Computed properties of Mn6ZnGaSn4 (P6/mmm)

Mn6ZnGaSn4 was derived from Co3GaGe2 (P6/mmm; itself a constructed crystal) by replacing 50% of the Ga by Zn in an ordered pattern, then replacing Ge by Sn, then replacing Co by Mn.

PBEsol: plane-wave DFT (our DFT code), gave the structure
MACE-MPA-0: machine-learned potential, relaxed for itself
rMS-RPBEl: meta-GGA DFT (VASP), at the PBEsol geometry

Computing times, on virtual CPUs of a shared AMD EPYC server
Method | k-points | One run
PBEsol (our DFT code) | 7×7×4 | 1.7 min on 1 CPU
rMS-RPBEl (VASP) | 7×7×4 | not given
r2SCAN (our DFT code) | 7×7×4 | 90 s on 1 CPU
MACE-MPA-0 | n/a | under 1 s on 1 CPU
PBEsol+DMFT (w2dynamics) | 8×8×4 | not given
One run is the wall time to compute the 12-atom cell from scratch, at fixed geometry with those k-points, plus any analysis of its bands, orbitals and charges, which differs between methods. DMFT's k-points and times are for primitive cells, which can have fewer atoms, and one run covers its bands and all the iterations of its loop.

The formation energy's elemental references include antiferromagnetic fcc Mn. rMS-RPBEl is a regularised meta-GGA “made simple”, meant for molecules on metals. The density of states is a broadened average over interpolated bands, and can be 20% or more from the value at the Fermi level itself. Bulk Mn6ZnGaSn4 was computed with parallel spins. At its relaxed geometry under PBEsol, the lower of two antiparallel starts ends about 15 meV per magnetic atom higher, and no other order was tried.

The crystal is hexagonal (P6/mmm). Its primitive cell in POSCAR format:
Mn6ZnGaSn4
1.0
5.1958 0 0
-2.5979 4.4997 0
0 0 8.8713
Mn Zn Ga Sn
6 1 1 4
Direct
0.5 0 0
0.5 0 0.5
0.5 0.5 0
0.5 0.5 0.5
0 0.5 0
0 0.5 0.5
0 0 0
0 0 0.5
0.3333 0.6667 0.2506
0.3333 0.6667 0.7494
0.6667 0.3333 0.2506
0.6667 0.3333 0.7494

At 0 K, PBEsol finds no imaginary vibration at the zone centre. In PBEsol it is unstable against its elements.

Property | PBEsol | MACE-MPA-0 | rMS-RPBEl
Formation energy (eV/atom) | 0.102 | 0.008 | n/a
Spin moment per atom (μB) | 1.16 | n/a | 1.34
Volume per atom (Å³) | 17.28 | 18.28 | n/a
Bulk modulus (GPa) | 88 | 68 | n/a
Density of states within 0.4 eV of E_F (states/eV per atom) | 0.94 | n/a | 0.65

It has no band gap in PBEsol, and the states at the Fermi level are mainly Mn d. Dynamical mean-field theory (PBEsol+DMFT in w2dynamics; U = 6 eV and J = 0.76 eV on Mn d) describes the paramagnet at 600 K. Such results depend on U and J. The paramagnet is a bad metal, in which d electrons of Mn scatter too strongly to form quasiparticles, so it has no mass enhancement. It has unscreened d moments of up to 2.6 μB.